Relaxed structures from a DFT study of a neutral Sn atom on Si's site in H-covered Si(001)-2×1, strained by −1.5% in its plane

They can include metastable forms, forms that only their symmetry keeps from distorting, and reference structures, such as a clean host or a free molecule. Many lattices were held, and may come from another functional. Learned potentials proposed many of the starting structures, and made any amorphous part.

A slab (48 H, 223 Si and 1 Sn atoms), relaxed in r2SCAN+rVV10 with the first 64 atoms held:
272
Lattice="15.1441 0 0 0 15.1441 0 0 0 32.5" pbc="T T F"
H 1.122 1.893 6
H 2.664 1.893 6
H 4.908 1.893 6
H 6.45 1.893 6
H 8.694 1.893 6
H 10.236 1.893 6
H 12.48 1.893 6
H 14.022 1.893 6
H 1.122 5.679 6
H 2.664 5.679 6
H 4.908 5.679 6
H 6.45 5.679 6
H 8.694 5.679 6
H 10.236 5.679 6
H 12.48 5.679 6
H 14.022 5.679 6
H 1.122 9.465 6
H 2.664 9.465 6
H 4.908 9.465 6
H 6.45 9.465 6
H 8.694 9.465 6
H 10.236 9.465 6
H 12.48 9.465 6
H 14.022 9.465 6
H 1.122 13.251 6
H 2.664 13.251 6
H 4.908 13.251 6
H 6.45 13.251 6
H 8.694 13.251 6
H 10.236 13.251 6
H 12.48 13.251 6
H 14.022 13.251 6
Si 0 1.893 6.98
Si 3.786 1.893 6.98
Si 7.572 1.893 6.98
Si 11.358 1.893 6.98
Si 0 5.679 6.98
Si 3.786 5.679 6.98
Si 7.572 5.679 6.98
Si 11.358 5.679 6.98
Si 0 9.465 6.98
Si 3.786 9.465 6.98
Si 7.572 9.465 6.98
Si 11.358 9.465 6.98
Si 0 13.251 6.98
Si 3.786 13.251 6.98
Si 7.572 13.251 6.98
Si 11.358 13.251 6.98
Si 0 0 8.354
Si 3.786 0 8.354
Si 7.572 0 8.354
Si 11.358 0 8.354
Si 0 3.786 8.354
Si 3.786 3.786 8.354
Si 7.572 3.786 8.354
Si 11.358 3.786 8.354
Si 0 7.572 8.354
Si 3.786 7.572 8.354
Si 7.572 7.572 8.354
Si 11.358 7.572 8.354
Si 0 11.358 8.354
Si 3.786 11.358 8.354
Si 7.572 11.358 8.354
Si 11.358 11.358 8.354
Si 1.893 0 9.721
Si 5.679 0 9.727
Si 9.465 0 9.72
Si 13.251 0 9.727
Si 1.893 3.786 9.721
Si 5.679 3.786 9.726
Si 9.465 3.786 9.72
Si 13.251 3.786 9.727
Si 1.893 7.572 9.72
Si 5.679 7.572 9.727
Si 9.465 7.572 9.72
Si 13.251 7.572 9.727
Si 1.893 11.358 9.721
Si 5.679 11.358 9.727
Si 9.465 11.358 9.72
Si 13.251 11.358 9.726
Si 1.893 1.893 11.09
Si 5.679 1.893 11.1
Si 9.465 1.893 11.089
Si 13.251 1.893 11.101
Si 1.893 5.679 11.089
Si 5.679 5.679 11.101
Si 9.465 5.679 11.089
Si 13.251 5.679 11.101
Si 1.893 9.465 11.089
Si 5.679 9.465 11.101
Si 9.465 9.465 11.089
Si 13.251 9.465 11.1
Si 1.893 13.251 11.09
Si 5.679 13.251 11.101
Si 9.465 13.251 11.089
Si 13.251 13.251 11.1
Si 0.006 1.894 12.467
Si 3.78 1.893 12.468
Si 7.579 1.893 12.467
Si 11.351 1.893 12.467
Si 0.007 5.679 12.467
Si 3.78 5.679 12.467
Si 7.579 5.679 12.467
Si 11.351 5.679 12.467
Si 0.007 9.465 12.467
Si 3.78 9.465 12.467
Si 7.579 9.464 12.467
Si 11.351 9.465 12.467
Si 0.006 13.25 12.467
Si 3.78 13.252 12.468
Si 7.579 13.25 12.467
Si 11.351 13.251 12.467
Si 0.009 0 13.838
Si 3.778 0.001 13.84
Si 7.583 0 13.839
Si 11.347 0 13.839
Si 0.01 3.787 13.84
Si 3.776 3.787 13.84
Si 7.583 3.786 13.84
Si 11.347 3.787 13.839
Si 0.01 7.572 13.839
Si 3.776 7.573 13.84
Si 7.583 7.571 13.84
Si 11.347 7.572 13.839
Si 0.01 11.356 13.84
Si 3.776 11.358 13.84
Si 7.584 11.357 13.84
Si 11.347 11.358 13.839
Si 1.892 0 15.229
Si 5.682 0 15.192
Si 9.465 0 15.233
Si 13.25 0 15.19
Si 1.893 3.787 15.234
Si 5.68 3.787 15.191
Si 9.465 3.787 15.234
Si 13.25 3.788 15.19
Si 1.893 7.572 15.233
Si 5.68 7.572 15.191
Si 9.465 7.572 15.234
Si 13.251 7.572 15.19
Si 1.893 11.358 15.233
Si 5.68 11.357 15.191
Si 9.466 11.357 15.235
Si 13.251 11.356 15.19
Si 1.893 1.892 16.611
Si 5.682 1.894 16.555
Si 9.466 1.893 16.615
Si 13.251 1.894 16.552
Si 1.894 5.681 16.616
Si 5.681 5.679 16.556
Si 9.465 5.68 16.617
Si 13.249 5.68 16.556
Si 1.893 9.464 16.616
Si 5.681 9.465 16.556
Si 9.466 9.464 16.617
Si 13.249 9.463 16.556
Si 5.683 13.249 16.555
Si 13.25 13.249 16.553
Si 1.893 13.253 16.611
Si 9.466 13.251 16.615
Si 3.817 1.89 17.951
Si 7.543 1.896 17.96
Si 11.39 1.895 17.956
Si 15.113 1.892 17.953
Si 3.819 5.68 17.958
Si 7.541 5.68 17.961
Si 11.389 5.681 17.963
Si 15.111 5.68 17.956
Si 3.819 9.464 17.958
Si 7.541 9.465 17.961
Si 11.389 9.462 17.962
Si 15.112 9.464 17.957
Si 7.543 13.248 17.96
Si 11.39 13.248 17.957
Si 3.817 13.253 17.951
Si 15.113 13.253 17.953
Si 3.833 -0.001 19.325
Si 7.526 0 19.328
Si 11.411 0 19.324
Si 15.097 0 19.327
Si 3.831 3.781 19.323
Si 7.532 3.789 19.337
Si 11.403 3.787 19.333
Si 15.098 3.784 19.324
Si 3.835 7.572 19.335
Si 7.527 7.572 19.336
Si 11.397 7.572 19.343
Si 15.093 7.572 19.331
Si 3.831 11.362 19.323
Si 7.533 11.356 19.337
Si 11.403 11.356 19.333
Si 15.098 11.361 19.324
Si 1.894 0 20.603
Si 9.471 0 20.598
Si 1.893 3.785 20.603
Si 9.471 3.796 20.624
Si 1.891 7.572 20.606
Si 9.457 7.572 20.629
Si 9.471 11.348 20.624
Si 1.892 11.36 20.603
Si 5.678 0 20.789
Si 13.253 0 20.792
Si 5.675 3.779 20.785
Si 13.255 3.782 20.788
Si 5.683 7.572 20.802
Si 13.249 7.572 20.799
Si 5.675 11.365 20.785
Si 13.255 11.362 20.788
Si 1.894 1.893 21.942
Si 9.47 1.888 21.941
Si 1.89 5.677 21.941
Si 1.89 9.467 21.941
Si 1.895 13.252 21.942
Si 9.471 13.256 21.94
Si 9.46 5.686 21.979
Si 9.46 9.458 21.979
Si 5.679 1.889 22.198
Si 13.254 1.892 22.198
Si 5.668 5.665 22.193
Si 13.254 5.67 22.196
Si 5.667 9.479 22.193
Si 13.254 9.474 22.196
Si 5.679 13.255 22.197
Si 13.255 13.252 22.198
Si 0.105 1.892 23.448
Si 3.683 1.893 23.448
Si 7.679 1.865 23.44
Si 11.259 1.889 23.447
Si 0.103 5.676 23.449
Si 3.678 5.677 23.447
Si 0.103 9.468 23.449
Si 3.677 9.469 23.447
Si 0.106 13.252 23.448
Si 3.684 13.253 23.448
Si 7.679 13.277 23.44
Si 11.259 13.255 23.447
Si 7.646 5.593 23.454
Si 11.272 5.674 23.465
Si 7.646 9.549 23.454
Si 11.272 9.469 23.465
Si 0.694 0.001 24.689
Si 3.093 0.001 24.689
Si 8.273 -0.001 24.692
Si 10.67 0 24.692
Si 8.268 3.729 24.692
Si 0.693 3.784 24.69
Si 3.091 3.785 24.69
Si 10.667 3.775 24.695
Si 0.692 7.572 24.686
Si 3.092 7.573 24.685
Si 0.693 11.36 24.691
Si 3.092 11.362 24.69
Si 8.268 11.413 24.692
Si 10.667 11.369 24.695
Si 10.855 7.572 24.758
Sn 8.242 7.571 24.955
H 0.136 0.001 26.073
H 3.652 0.001 26.073
H 7.707 -0.001 26.072
H 11.231 0 26.075
H 7.706 3.735 26.075
H 0.134 3.782 26.074
H 3.651 3.786 26.073
H 11.221 3.763 26.081
H 0.137 7.572 26.071
H 3.65 7.573 26.069
H 11.563 7.572 26.071
H 0.134 11.362 26.074
H 3.652 11.36 26.073
H 7.706 11.408 26.075
H 11.221 11.381 26.08
H 7.585 7.57 26.538

A slab (48 H, 223 Si and 1 Sn atoms), relaxed in r2SCAN+rVV10 with the first 64 atoms held:
272
Lattice="15.1441 0 0 0 15.1441 0 0 0 32.5" pbc="T T F"
H 1.122 1.893 6
H 2.664 1.893 6
H 4.908 1.893 6
H 6.45 1.893 6
H 8.694 1.893 6
H 10.236 1.893 6
H 12.48 1.893 6
H 14.022 1.893 6
H 1.122 5.679 6
H 2.664 5.679 6
H 4.908 5.679 6
H 6.45 5.679 6
H 8.694 5.679 6
H 10.236 5.679 6
H 12.48 5.679 6
H 14.022 5.679 6
H 1.122 9.465 6
H 2.664 9.465 6
H 4.908 9.465 6
H 6.45 9.465 6
H 8.694 9.465 6
H 10.236 9.465 6
H 12.48 9.465 6
H 14.022 9.465 6
H 1.122 13.251 6
H 2.664 13.251 6
H 4.908 13.251 6
H 6.45 13.251 6
H 8.694 13.251 6
H 10.236 13.251 6
H 12.48 13.251 6
H 14.022 13.251 6
Si 0 1.893 6.98
Si 3.786 1.893 6.98
Si 7.572 1.893 6.98
Si 11.358 1.893 6.98
Si 0 5.679 6.98
Si 3.786 5.679 6.98
Si 7.572 5.679 6.98
Si 11.358 5.679 6.98
Si 0 9.465 6.98
Si 3.786 9.465 6.98
Si 7.572 9.465 6.98
Si 11.358 9.465 6.98
Si 0 13.251 6.98
Si 3.786 13.251 6.98
Si 7.572 13.251 6.98
Si 11.358 13.251 6.98
Si 0 0 8.354
Si 3.786 0 8.354
Si 7.572 0 8.354
Si 11.358 0 8.354
Si 0 3.786 8.354
Si 3.786 3.786 8.354
Si 7.572 3.786 8.354
Si 11.358 3.786 8.354
Si 0 7.572 8.354
Si 3.786 7.572 8.354
Si 7.572 7.572 8.354
Si 11.358 7.572 8.354
Si 0 11.358 8.354
Si 3.786 11.358 8.354
Si 7.572 11.358 8.354
Si 11.358 11.358 8.354
Si 1.893 0 9.72
Si 5.679 0 9.727
Si 9.465 0 9.72
Si 13.251 0.001 9.727
Si 1.893 3.786 9.72
Si 5.679 3.786 9.727
Si 9.465 3.786 9.72
Si 13.251 3.786 9.727
Si 1.893 7.572 9.72
Si 5.679 7.572 9.727
Si 9.465 7.572 9.72
Si 13.251 7.573 9.727
Si 1.893 11.358 9.72
Si 5.679 11.358 9.727
Si 9.465 11.358 9.72
Si 13.251 11.359 9.727
Si 1.894 1.893 11.09
Si 5.679 1.893 11.1
Si 9.465 1.893 11.089
Si 13.251 1.894 11.101
Si 1.893 5.679 11.089
Si 5.679 5.679 11.1
Si 9.465 5.679 11.089
Si 13.251 5.68 11.1
Si 1.894 9.465 11.089
Si 5.679 9.465 11.1
Si 9.465 9.465 11.089
Si 13.251 9.466 11.101
Si 1.894 13.251 11.089
Si 5.679 13.251 11.1
Si 9.465 13.251 11.088
Si 13.25 13.252 11.1
Si 0.007 1.894 12.467
Si 3.78 1.893 12.467
Si 7.579 1.893 12.467
Si 11.351 1.894 12.468
Si 0.007 5.68 12.466
Si 3.78 5.679 12.467
Si 7.578 5.679 12.467
Si 11.35 5.68 12.467
Si 0.007 9.466 12.467
Si 3.78 9.465 12.467
Si 7.578 9.464 12.467
Si 11.351 9.466 12.467
Si 0.006 13.252 12.464
Si 3.78 13.251 12.468
Si 7.579 13.251 12.466
Si 11.35 13.252 12.467
Si 0.011 -0.001 13.837
Si 3.778 0.001 13.84
Si 7.583 0 13.839
Si 11.346 0 13.839
Si 0.011 3.787 13.839
Si 3.776 3.786 13.84
Si 7.583 3.786 13.84
Si 11.346 3.787 13.839
Si 0.011 7.572 13.838
Si 3.776 7.572 13.839
Si 7.583 7.571 13.84
Si 11.346 7.573 13.839
Si 0.011 11.361 13.837
Si 3.777 11.358 13.84
Si 7.583 11.358 13.838
Si 11.346 11.359 13.839
Si 5.681 0 15.192
Si 9.463 0.001 15.235
Si 13.251 0 15.186
Si 1.893 3.786 15.233
Si 5.68 3.786 15.191
Si 9.464 3.787 15.235
Si 13.251 3.788 15.189
Si 1.893 7.572 15.232
Si 5.68 7.571 15.191
Si 9.464 7.572 15.235
Si 13.251 7.572 15.188
Si 1.893 11.36 15.231
Si 5.681 11.358 15.192
Si 9.463 11.358 15.234
Si 13.251 11.36 15.186
Si 1.893 15.142 15.231
Si 13.249 1.893 16.548
Si 13.249 9.467 16.548
Si 1.889 1.891 16.61
Si 5.681 1.894 16.556
Si 9.462 1.895 16.617
Si 1.893 5.679 16.615
Si 5.679 5.679 16.557
Si 9.464 5.68 16.618
Si 13.248 5.681 16.554
Si 1.889 9.467 16.61
Si 5.681 9.464 16.556
Si 9.462 9.465 16.617
Si 1.901 13.251 16.616
Si 5.683 13.251 16.557
Si 9.464 13.252 16.616
Si 13.254 13.252 16.551
Si 3.813 1.887 17.95
Si 3.813 9.47 17.95
Si 7.54 1.899 17.965
Si 11.39 1.894 17.953
Si 15.107 1.892 17.952
Si 3.818 5.679 17.959
Si 7.539 5.679 17.962
Si 11.388 5.68 17.961
Si 15.11 5.68 17.954
Si 7.54 9.46 17.964
Si 11.391 9.465 17.953
Si 15.108 9.468 17.952
Si 3.826 13.251 17.964
Si 7.542 13.251 17.964
Si 11.392 13.252 17.952
Si 15.118 13.252 17.95
Si 3.841 0.003 19.335
Si 7.53 0.004 19.336
Si 11.41 0.001 19.323
Si 15.106 -0.001 19.323
Si 3.819 3.776 19.322
Si 7.525 3.792 19.344
Si 11.399 3.783 19.331
Si 15.085 3.785 19.323
Si 3.82 7.582 19.322
Si 7.525 7.567 19.343
Si 11.399 7.576 19.331
Si 15.086 7.575 19.324
Si 3.842 11.354 19.335
Si 7.53 11.354 19.336
Si 11.41 11.358 19.323
Si 15.106 11.361 19.323
Si 1.898 0.001 20.607
Si 9.475 0.005 20.608
Si 1.878 3.782 20.601
Si 9.467 3.79 20.623
Si 1.879 7.578 20.601
Si 9.467 7.569 20.623
Si 1.899 11.358 20.607
Si 9.475 11.353 20.608
Si 5.687 0.008 20.806
Si 5.66 3.771 20.787
Si 13.244 3.789 20.795
Si 5.661 7.588 20.787
Si 13.244 7.57 20.795
Si 5.687 11.35 20.806
Si 13.26 11.364 20.781
Si 13.26 15.139 20.78
Si 1.897 1.894 21.945
Si 1.826 5.68 21.928
Si 1.898 9.466 21.946
Si 1.9 13.252 21.945
Si 9.477 13.251 21.936
Si 9.48 1.894 21.956
Si 9.492 5.679 21.961
Si 9.48 9.465 21.956
Si 5.533 5.679 22.147
Si 5.691 1.9 22.227
Si 13.264 1.884 22.184
Si 13.227 5.68 22.211
Si 5.692 9.459 22.227
Si 13.264 9.475 22.184
Si 5.683 13.251 22.202
Si 13.26 13.252 22.191
Si 0.104 1.888 23.445
Si 11.284 1.88 23.446
Si 3.593 5.68 23.429
Si 0.105 9.471 23.445
Si 11.284 9.479 23.446
Si 0.108 13.252 23.447
Si 7.686 13.251 23.436
Si 11.267 13.251 23.44
Si 3.682 1.897 23.46
Si 7.703 1.86 23.472
Si 0.067 5.68 23.457
Si 11.25 5.679 23.483
Si 3.683 9.462 23.46
Si 7.704 9.497 23.473
Si 3.688 13.252 23.454
Sn 7.57 5.678 23.67
Si 0.694 -0.001 24.691
Si 3.093 0 24.695
Si 0.668 3.783 24.69
Si 3.064 3.788 24.691
Si 10.743 3.752 24.727
Si 0.669 7.576 24.691
Si 3.065 7.571 24.691
Si 10.743 7.606 24.727
Si 0.694 11.36 24.691
Si 3.094 11.36 24.695
Si 8.284 11.39 24.688
Si 10.682 11.367 24.689
Si 8.284 15.112 24.688
Si 10.682 15.136 24.688
Si 8.363 3.594 24.883
Si 8.363 7.763 24.883
H 3.649 -0.001 26.08
H 11.379 3.744 26.077
H 0.106 3.773 26.073
H 3.632 3.82 26.07
H 3.633 7.54 26.071
H 0.106 7.585 26.073
H 11.38 7.614 26.077
H 0.133 11.36 26.073
H 3.649 11.36 26.08
H 7.724 11.386 26.071
H 11.245 11.373 26.071
H 0.132 15.142 26.073
H 7.724 15.116 26.071
H 11.244 15.13 26.071
H 7.878 3.447 26.285
H 7.878 7.91 26.285

A slab (48 H, 223 Si and 1 Sn atoms), relaxed in r2SCAN+rVV10 with the first 64 atoms held:
272
Lattice="15.1441 0 0 0 15.1441 0 0 0 32.5" pbc="T T F"
H 1.122 1.893 6
H 2.664 1.893 6
H 4.908 1.893 6
H 6.45 1.893 6
H 8.694 1.893 6
H 10.236 1.893 6
H 12.48 1.893 6
H 14.022 1.893 6
H 1.122 5.679 6
H 2.664 5.679 6
H 4.908 5.679 6
H 6.45 5.679 6
H 8.694 5.679 6
H 10.236 5.679 6
H 12.48 5.679 6
H 14.022 5.679 6
H 1.122 9.465 6
H 2.664 9.465 6
H 4.908 9.465 6
H 6.45 9.465 6
H 8.694 9.465 6
H 10.236 9.465 6
H 12.48 9.465 6
H 14.022 9.465 6
H 1.122 13.251 6
H 2.664 13.251 6
H 4.908 13.251 6
H 6.45 13.251 6
H 8.694 13.251 6
H 10.236 13.251 6
H 12.48 13.251 6
H 14.022 13.251 6
Si 0 1.893 6.98
Si 3.786 1.893 6.98
Si 7.572 1.893 6.98
Si 11.358 1.893 6.98
Si 0 5.679 6.98
Si 3.786 5.679 6.98
Si 7.572 5.679 6.98
Si 11.358 5.679 6.98
Si 0 9.465 6.98
Si 3.786 9.465 6.98
Si 7.572 9.465 6.98
Si 11.358 9.465 6.98
Si 0 13.251 6.98
Si 3.786 13.251 6.98
Si 7.572 13.251 6.98
Si 11.358 13.251 6.98
Si 0 0 8.354
Si 3.786 0 8.354
Si 7.572 0 8.354
Si 11.358 0 8.354
Si 0 3.786 8.354
Si 3.786 3.786 8.354
Si 7.572 3.786 8.354
Si 11.358 3.786 8.354
Si 0 7.572 8.354
Si 3.786 7.572 8.354
Si 7.572 7.572 8.354
Si 11.358 7.572 8.354
Si 0 11.358 8.354
Si 3.786 11.358 8.354
Si 7.572 11.358 8.354
Si 11.358 11.358 8.354
Si 1.893 -0.001 9.721
Si 5.679 0.001 9.726
Si 9.465 0 9.72
Si 13.251 0.001 9.725
Si 1.893 3.786 9.72
Si 5.679 3.786 9.726
Si 9.465 3.786 9.72
Si 13.251 3.785 9.726
Si 1.893 7.572 9.721
Si 5.679 7.572 9.726
Si 9.465 7.572 9.72
Si 13.251 7.572 9.727
Si 1.893 11.358 9.721
Si 5.679 11.358 9.726
Si 9.465 11.358 9.72
Si 13.251 11.356 9.725
Si 1.892 1.892 11.09
Si 5.678 1.894 11.1
Si 9.465 1.893 11.09
Si 13.251 1.893 11.101
Si 1.893 5.679 11.089
Si 5.679 5.679 11.101
Si 9.465 5.679 11.09
Si 13.251 5.678 11.101
Si 1.893 9.465 11.09
Si 5.679 9.465 11.1
Si 9.465 9.465 11.09
Si 13.251 9.464 11.101
Si 1.892 13.25 11.09
Si 5.678 13.251 11.099
Si 9.464 13.251 11.09
Si 13.25 13.251 11.095
Si 0.006 1.892 12.469
Si 3.779 1.893 12.467
Si 7.578 1.893 12.468
Si 11.351 1.893 12.468
Si 0.006 5.678 12.467
Si 3.779 5.679 12.467
Si 7.578 5.679 12.468
Si 11.352 5.679 12.467
Si 0.006 9.463 12.469
Si 3.78 9.465 12.467
Si 7.578 9.465 12.467
Si 11.351 9.464 12.468
Si 0.002 13.25 12.463
Si 3.78 13.251 12.467
Si 7.577 13.251 12.467
Si 11.354 13.251 12.463
Si 3.775 0 13.839
Si 7.58 0 13.839
Si 0.01 3.786 13.842
Si 3.774 3.786 13.84
Si 7.582 3.786 13.84
Si 11.346 3.787 13.841
Si 0.01 7.57 13.841
Si 3.775 7.572 13.84
Si 7.582 7.573 13.84
Si 11.347 7.571 13.841
Si 0.006 11.359 13.838
Si 3.776 11.358 13.839
Si 7.58 11.358 13.839
Si 11.349 11.36 13.838
Si 0.007 15.14 13.838
Si 11.35 15.141 13.837
Si 5.677 0 15.193
Si 13.25 0 15.193
Si 1.893 3.786 15.236
Si 5.677 3.786 15.191
Si 9.463 3.787 15.235
Si 13.25 3.785 15.193
Si 1.893 7.57 15.236
Si 5.678 7.573 15.191
Si 9.464 7.572 15.236
Si 13.251 7.569 15.193
Si 1.889 11.362 15.228
Si 5.678 11.358 15.193
Si 9.466 11.363 15.228
Si 13.25 11.354 15.194
Si 1.89 15.138 15.228
Si 9.466 15.139 15.227
Si 1.885 1.885 16.607
Si 5.677 1.894 16.558
Si 9.47 1.885 16.606
Si 13.249 1.894 16.56
Si 1.896 5.678 16.621
Si 5.678 5.679 16.555
Si 9.461 5.679 16.621
Si 13.25 5.678 16.56
Si 1.885 9.471 16.607
Si 5.677 9.465 16.558
Si 9.469 9.473 16.607
Si 13.249 9.46 16.56
Si 1.896 13.25 16.616
Si 13.248 13.25 16.555
Si 5.676 13.251 16.56
Si 9.457 13.251 16.617
Si 3.804 1.882 17.948
Si 7.551 1.883 17.947
Si 3.804 9.475 17.948
Si 7.551 9.476 17.949
Si 11.386 1.895 17.961
Si 15.113 1.895 17.961
Si 3.822 5.679 17.965
Si 7.534 5.68 17.965
Si 11.387 5.679 17.962
Si 15.114 5.679 17.962
Si 11.385 9.462 17.961
Si 15.113 9.462 17.961
Si 3.819 13.25 17.968
Si 7.534 13.251 17.969
Si 11.383 13.251 17.953
Si 15.114 13.251 17.953
Si 3.834 0.002 19.342
Si 7.52 0.003 19.341
Si 3.813 3.768 19.319
Si 7.542 3.769 19.319
Si 11.396 3.788 19.339
Si 15.103 3.789 19.34
Si 3.813 7.589 19.32
Si 7.541 7.589 19.319
Si 11.396 7.569 19.34
Si 15.103 7.569 19.34
Si 3.834 11.355 19.342
Si 7.52 11.356 19.343
Si 11.398 11.36 19.327
Si 15.102 11.36 19.327
Si 11.398 15.142 19.327
Si 15.102 15.142 19.326
Si 1.892 0.001 20.615
Si 9.463 0.002 20.614
Si 1.893 3.793 20.633
Si 9.462 3.794 20.633
Si 1.893 7.563 20.633
Si 9.461 7.564 20.634
Si 1.892 11.355 20.615
Si 9.463 11.356 20.615
Si 5.678 3.667 20.729
Si 5.678 7.69 20.73
Si 13.249 3.785 20.793
Si 13.25 7.573 20.793
Si 5.677 11.366 20.818
Si 13.25 11.368 20.778
Si 5.677 15.137 20.818
Si 13.25 15.134 20.778
Si 1.891 13.25 21.95
Si 9.463 13.252 21.949
Si 1.886 1.893 21.958
Si 9.468 1.894 21.957
Si 1.867 5.678 21.995
Si 9.489 5.679 21.996
Si 1.886 9.464 21.958
Si 9.468 9.464 21.958
Si 5.677 1.873 22.234
Si 13.25 1.877 22.178
Si 13.25 5.679 22.198
Si 5.677 9.485 22.235
Si 13.25 9.481 22.178
Si 5.676 13.251 22.214
Si 13.249 13.251 22.194
Sn 5.678 5.679 22.29
Si 0.08 1.879 23.445
Si 11.274 1.878 23.444
Si 0.081 9.479 23.444
Si 11.275 9.479 23.444
Si 0.097 13.25 23.449
Si 11.257 13.25 23.449
Si 3.663 1.906 23.478
Si 7.691 1.906 23.478
Si 0.064 5.678 23.478
Si 11.293 5.679 23.477
Si 3.664 9.453 23.478
Si 7.691 9.452 23.479
Si 7.677 13.25 23.458
Si 3.677 13.251 23.46
Si 3.53 5.68 23.629
Si 7.826 5.679 23.631
Si 0.599 3.762 24.719
Si 10.758 3.762 24.719
Si 0.599 7.595 24.718
Si 10.758 7.596 24.719
Si 0.68 11.362 24.695
Si 3.079 11.361 24.7
Si 8.275 11.36 24.699
Si 10.674 11.362 24.695
Si 0.679 15.139 24.694
Si 3.079 15.142 24.699
Si 8.275 15.141 24.698
Si 10.674 15.14 24.694
Si 2.988 3.74 24.785
Si 8.368 3.739 24.787
Si 2.988 7.619 24.785
Si 8.368 7.619 24.787
H 11.372 3.745 26.078
H 15.13 3.744 26.079
H 11.372 7.614 26.079
H 15.129 7.612 26.078
H 0.115 11.361 26.076
H 3.632 11.362 26.086
H 7.723 11.364 26.086
H 11.24 11.363 26.076
H 0.114 15.138 26.075
H 3.631 15.138 26.086
H 7.723 15.136 26.085
H 11.24 15.138 26.074
H 3.534 3.701 26.173
H 7.824 3.698 26.175
H 3.533 7.659 26.173
H 7.824 7.659 26.175
